Relaxed structures: Fm-3m PrN(100) on Fd-3m Si(110)

6 cells of PrN(100) on 4 of Si(110), with [001] along [001]; the film is strained by +4.4% and −1.6% in the plane and −0.6% along its normal. The learned potential PET-MAD placed the film on the substrate, for up to three pairs of terminations. DFT then relaxed up to 6 Å on each side of the interface, with the rest of the substrate held and the rest of the film rigid, and the same atoms of each slab alone.

The interface (8 H, 54 N, 54 Pr and 96 Si atoms), relaxed in r2SCAN+rVV10:
212
Lattice="0 5.431 0 -15.3612 0 0 0 0 60.48" pbc="T T F"
H -15.353 2.223 7.481
H -11.513 2.223 7.481
H -7.673 2.223 7.481
H -3.832 2.223 7.481
H -13.43 4.58 7.481
H -9.589 4.58 7.481
H -5.749 4.58 7.481
H -1.909 4.58 7.481
Si -13.434 0.02 8.696
Si -9.593 0.02 8.696
Si -5.753 0.02 8.696
Si -1.913 0.02 8.696
Si -15.353 1.355 8.697
Si -11.513 1.355 8.697
Si -7.672 1.355 8.697
Si -3.832 1.355 8.697
Si -15.355 2.723 10.597
Si -11.515 2.723 10.597
Si -7.675 2.723 10.597
Si -3.834 2.723 10.597
Si -13.434 4.077 10.596
Si -9.594 4.077 10.596
Si -5.754 4.077 10.596
Si -1.913 4.077 10.596
Si -13.439 0.004 12.511
Si -9.598 0.004 12.511
Si -5.758 0.004 12.511
Si -1.918 0.004 12.511
Si -15.357 1.359 12.509
Si -11.517 1.359 12.509
Si -7.677 1.359 12.509
Si -3.836 1.359 12.509
Si -11.521 2.716 14.424
Si -7.681 2.716 14.424
Si -3.84 2.716 14.424
Si 0 2.716 14.424
Si -13.441 4.073 14.424
Si -9.601 4.073 14.424
Si -5.76 4.073 14.424
Si -1.92 4.073 14.424
Si -13.441 0 16.344
Si -9.601 0 16.344
Si -5.76 0 16.344
Si -1.92 0 16.344
Si -11.521 1.358 16.344
Si -7.681 1.358 16.344
Si -3.84 1.358 16.344
Si 0 1.358 16.344
Si -11.521 2.716 18.264
Si -7.681 2.716 18.264
Si -3.84 2.716 18.264
Si 0 2.716 18.264
Si -13.441 4.073 18.264
Si -9.601 4.073 18.264
Si -5.76 4.073 18.264
Si -1.92 4.073 18.264
Si -13.441 0 20.184
Si -9.601 0 20.184
Si -5.76 0 20.184
Si -1.92 0 20.184
Si -11.521 1.358 20.184
Si -7.681 1.358 20.184
Si -3.84 1.358 20.184
Si 0 1.358 20.184
Si -11.521 2.716 22.105
Si -7.681 2.716 22.105
Si -3.84 2.716 22.105
Si 0 2.716 22.105
Si -13.441 4.073 22.105
Si -9.601 4.073 22.105
Si -5.76 4.073 22.105
Si -1.92 4.073 22.105
Si -13.441 0 24.025
Si -9.601 0 24.025
Si -5.76 0 24.025
Si -1.92 0 24.025
Si -11.521 1.358 24.025
Si -7.681 1.358 24.025
Si -3.84 1.358 24.025
Si 0 1.358 24.025
Si -3.842 2.772 25.85
Si -15.294 2.702 25.946
Si -7.75 2.701 25.946
Si -5.804 4.03 25.874
Si -1.879 4.03 25.874
Si -13.396 4.08 26.05
Si -11.521 2.647 26.065
Si -9.646 4.081 26.05
Si -5.744 0.091 27.631
Si -1.941 0.092 27.631
Si -3.843 1.427 27.714
Si -15.315 1.26 27.822
Si -7.731 1.26 27.824
Si -11.524 1.312 28.109
Si -13.426 5.317 28.13
Si -9.621 5.318 28.131
Si -7.459 2.831 29.459
Si -0.227 2.824 29.464
Si -5.616 4.205 29.479
Si -2.067 4.199 29.473
Si -3.843 2.73 29.609
Si -13.668 3.927 30.186
Si -9.382 3.927 30.189
Si -11.526 2.426 30.261
N -11.527 1.621 31.838
N -14.011 4.439 31.864
N -9.042 4.439 31.866
Pr -14.299 1.46 32.102
Pr -8.759 1.462 32.104
Pr -3.848 1.256 32.257
Pr -6.237 4.025 32.317
Pr -1.461 4.023 32.316
Pr -11.528 4.504 32.301
N -6.391 1.608 32.484
N -1.306 1.605 32.485
N -3.847 4.314 32.577
N -9.009 1.601 34.65
N -14.049 1.602 34.651
N -11.529 4.324 34.697
Pr -11.529 1.512 34.832
Pr -6.388 1.368 34.857
Pr -1.309 1.368 34.857
N -3.849 1.546 34.88
Pr -14.12 4.132 34.855
Pr -8.938 4.133 34.855
Pr -3.848 4.057 34.919
N -6.471 4.281 34.851
N -1.225 4.28 34.851
Pr -14.089 1.468 37.412
N -11.529 1.468 37.412
Pr -8.969 1.468 37.412
N -6.409 1.468 37.412
Pr -3.848 1.468 37.412
N -1.288 1.468 37.412
N -14.089 4.184 37.412
Pr -11.529 4.184 37.412
N -8.969 4.184 37.412
Pr -6.409 4.184 37.412
N -3.848 4.184 37.412
Pr -1.288 4.184 37.412
N -14.089 1.468 39.998
Pr -11.529 1.468 39.998
N -8.969 1.468 39.998
Pr -6.409 1.468 39.998
N -3.848 1.468 39.998
Pr -1.288 1.468 39.998
Pr -14.089 4.184 39.998
N -11.529 4.184 39.998
Pr -8.969 4.184 39.998
N -6.409 4.184 39.998
Pr -3.848 4.184 39.998
N -1.288 4.184 39.998
Pr -14.089 1.468 42.585
N -11.529 1.468 42.585
Pr -8.969 1.468 42.585
N -6.409 1.468 42.585
Pr -3.848 1.468 42.585
N -1.288 1.468 42.585
N -14.089 4.184 42.585
Pr -11.529 4.184 42.585
N -8.969 4.184 42.585
Pr -6.409 4.184 42.585
N -3.848 4.184 42.585
Pr -1.288 4.184 42.585
N -14.089 1.468 45.171
Pr -11.529 1.468 45.171
N -8.969 1.468 45.171
Pr -6.409 1.468 45.171
N -3.848 1.468 45.171
Pr -1.288 1.468 45.171
Pr -14.089 4.184 45.171
N -11.529 4.184 45.171
Pr -8.969 4.184 45.171
N -6.409 4.184 45.171
Pr -3.848 4.184 45.171
N -1.288 4.184 45.171
Pr -14.089 1.468 47.757
N -11.529 1.468 47.757
Pr -8.969 1.468 47.757
N -6.409 1.468 47.757
Pr -3.848 1.468 47.757
N -1.288 1.468 47.757
N -14.089 4.184 47.757
Pr -11.529 4.184 47.757
N -8.969 4.184 47.757
Pr -6.409 4.184 47.757
N -3.848 4.184 47.757
Pr -1.288 4.184 47.757
Pr -11.531 1.465 50.378
Pr -6.41 1.465 50.378
Pr -1.29 1.465 50.378
Pr -14.091 4.18 50.378
Pr -8.971 4.18 50.378
Pr -3.85 4.18 50.378
N -14.088 1.476 50.471
N -8.967 1.476 50.471
N -3.847 1.476 50.471
N -11.528 4.191 50.471
N -6.407 4.191 50.471
N -1.287 4.191 50.471
N -11.526 1.466 52.816
N -6.406 1.466 52.816
N -1.285 1.466 52.816
N -14.086 4.181 52.816
N -8.966 4.181 52.816
N -3.846 4.181 52.816
Pr -14.088 1.467 52.92
Pr -8.968 1.467 52.92
Pr -3.847 1.467 52.92
Pr -11.528 4.182 52.92
Pr -6.407 4.182 52.92
Pr -1.287 4.182 52.92

The strained slab of Fm-3m PrN(100) alone (54 N and 54 Pr atoms), relaxed in r2SCAN+rVV10:
108
Lattice="0 5.431 0 -15.3612 0 0 0 0 34.56" pbc="T T F"
Pr -14.091 1.296 7.004
Pr -8.971 1.296 7.004
Pr -3.85 1.296 7.003
Pr -11.531 4.012 7.003
Pr -6.41 4.011 7.004
Pr -1.29 4.011 7.003
N -11.531 1.578 7.096
N -6.41 1.579 7.096
N -1.291 1.58 7.096
N -14.09 4.295 7.096
N -8.972 4.294 7.096
N -3.85 4.294 7.096
Pr -11.531 1.306 9.511
Pr -6.411 1.306 9.512
Pr -1.29 1.306 9.511
N -14.091 1.428 9.463
N -8.97 1.428 9.463
N -3.85 1.428 9.463
Pr -14.091 4.021 9.511
Pr -8.971 4.021 9.511
Pr -3.85 4.021 9.511
N -11.531 4.144 9.463
N -6.41 4.144 9.463
N -1.29 4.144 9.463
Pr -14.091 1.368 12.106
N -11.531 1.368 12.106
Pr -8.971 1.368 12.106
N -6.41 1.368 12.106
Pr -3.85 1.368 12.106
N -1.29 1.368 12.106
N -14.091 4.083 12.106
Pr -11.531 4.083 12.106
N -8.971 4.083 12.106
Pr -6.41 4.083 12.106
N -3.85 4.083 12.106
Pr -1.29 4.083 12.106
N -14.091 1.368 14.692
Pr -11.531 1.368 14.692
N -8.971 1.368 14.692
Pr -6.41 1.368 14.692
N -3.85 1.368 14.692
Pr -1.29 1.368 14.692
Pr -14.091 4.083 14.692
N -11.531 4.083 14.692
Pr -8.971 4.083 14.692
N -6.41 4.083 14.692
Pr -3.85 4.083 14.692
N -1.29 4.083 14.692
Pr -14.091 1.368 17.278
N -11.531 1.368 17.278
Pr -8.971 1.368 17.278
N -6.41 1.368 17.278
Pr -3.85 1.368 17.278
N -1.29 1.368 17.278
N -14.091 4.083 17.278
Pr -11.531 4.083 17.278
N -8.971 4.083 17.278
Pr -6.41 4.083 17.278
N -3.85 4.083 17.278
Pr -1.29 4.083 17.278
N -14.091 1.368 19.864
Pr -11.531 1.368 19.864
N -8.971 1.368 19.864
Pr -6.41 1.368 19.864
N -3.85 1.368 19.864
Pr -1.29 1.368 19.864
Pr -14.091 4.083 19.864
N -11.531 4.083 19.864
Pr -8.971 4.083 19.864
N -6.41 4.083 19.864
Pr -3.85 4.083 19.864
N -1.29 4.083 19.864
Pr -14.091 1.368 22.45
N -11.531 1.368 22.45
Pr -8.971 1.368 22.45
N -6.41 1.368 22.45
Pr -3.85 1.368 22.45
N -1.29 1.368 22.45
N -14.091 4.083 22.45
Pr -11.531 4.083 22.45
N -8.971 4.083 22.45
Pr -6.41 4.083 22.45
N -3.85 4.083 22.45
Pr -1.29 4.083 22.45
Pr -11.533 1.364 25.071
Pr -6.412 1.364 25.071
Pr -1.292 1.364 25.071
Pr -14.093 4.08 25.071
Pr -8.973 4.08 25.071
Pr -3.852 4.08 25.071
N -14.09 1.376 25.165
N -8.969 1.376 25.165
N -3.849 1.376 25.165
N -11.53 4.091 25.165
N -6.409 4.091 25.165
N -1.289 4.091 25.165
N -11.528 1.365 27.51
N -6.408 1.365 27.51
N -1.287 1.365 27.51
N -14.088 4.081 27.51
N -8.968 4.081 27.51
N -3.847 4.081 27.51
Pr -14.09 1.366 27.614
Pr -8.97 1.366 27.614
Pr -3.849 1.366 27.614
Pr -11.53 4.082 27.614
Pr -6.409 4.082 27.614
Pr -1.289 4.082 27.614
